Relaxed surfaces of ScRh4Tl4 (R-3m)

Miller indices refer to the conventional cell with roughly a = 4.6 Å, c = 28.6 Å. A slab's termination, or an adsorbate's site, needn't be the most stable one. Unless it was free, the lattice is the bulk crystal's, which may come from another functional.

A (0001) slab (4 Rh, 1 Sc and 4 Tl atoms), relaxed in RPBE:
9
Lattice="4.6657 0 0 -2.3329 4.0407 0 0 0 22.7937" pbc="T T F"
Tl 0 0 7.335
Rh 0 2.694 8.711
Tl 2.333 1.347 9.477
Rh 0 0 10.424
Sc 0 2.694 11.397
Rh 2.333 1.347 12.37
Tl 0 0 13.317
Rh 0 2.694 14.082
Tl 2.333 1.347 15.459

A (0001) slab with H added as an adsorbate (1 H, 12 Rh, 3 Sc and 12 Tl atoms), relaxed in RPBE with the first 15 atoms held:
28
Lattice="0 8.0813 0 -6.9986 4.0407 0 0 0 22.7937" pbc="T T F"
Tl 0 0 6.085
Tl -2.333 4.041 6.085
Tl -4.666 8.081 6.085
Rh -4.666 2.694 7.461
Rh 0 2.694 7.461
Rh -2.333 6.734 7.461
Tl -2.333 1.347 8.227
Tl -4.666 5.388 8.227
Tl 0 5.388 8.227
Rh 0 0 9.174
Rh -2.333 4.041 9.174
Rh -4.666 8.081 9.174
Sc -4.666 2.694 10.147
Sc 0 2.694 10.147
Sc -2.333 6.734 10.147
Rh -2.328 1.355 11.126
Rh -4.671 5.396 11.126
Rh 0 5.368 11.095
Tl -2.342 4.02 12.047
Tl -4.656 8.061 12.047
Tl 0 0.052 12.098
Rh -2.314 6.714 12.833
Rh -4.685 10.755 12.833
Rh 0 2.806 12.974
Tl 0 5.406 14.177
H 0 1.858 14.315
Tl -4.511 5.282 14.306
Tl -2.487 9.323 14.306

A (0001) slab with CH3 added as an adsorbate (1 C, 3 H, 12 Rh, 3 Sc and 12 Tl atoms), relaxed in RPBE with the first 15 atoms held:
31
Lattice="0 8.0813 0 -6.9986 4.0407 0 0 0 22.7937" pbc="T T F"
Tl 0 0 6.085
Tl -2.333 4.041 6.085
Tl -4.666 8.081 6.085
Rh -4.666 2.694 7.461
Rh 0 2.694 7.461
Rh -2.333 6.734 7.461
Tl -2.333 1.347 8.227
Tl -4.666 5.388 8.227
Tl 0 5.388 8.227
Rh 0 0 9.174
Rh -2.333 4.041 9.174
Rh -4.666 8.081 9.174
Sc -4.666 2.694 10.147
Sc 0 2.694 10.147
Sc -2.333 6.734 10.147
Rh -2.334 1.35 11.122
Rh -4.664 5.384 11.122
Rh -6.997 9.43 11.302
Tl -0.003 0.055 12.077
Tl -2.379 4.012 12.08
Tl -4.62 8.05 12.072
Rh -2.295 6.71 12.76
Rh -6.998 6.779 12.755
Rh -4.705 10.752 12.762
Tl -6.995 9.431 14.125
Tl -4.683 5.368 14.296
Tl -2.369 9.41 14.297
C -0.002 5.384 16.39
H -0.896 4.855 16.735
H -0.011 6.425 16.732
H -6.092 8.913 16.726
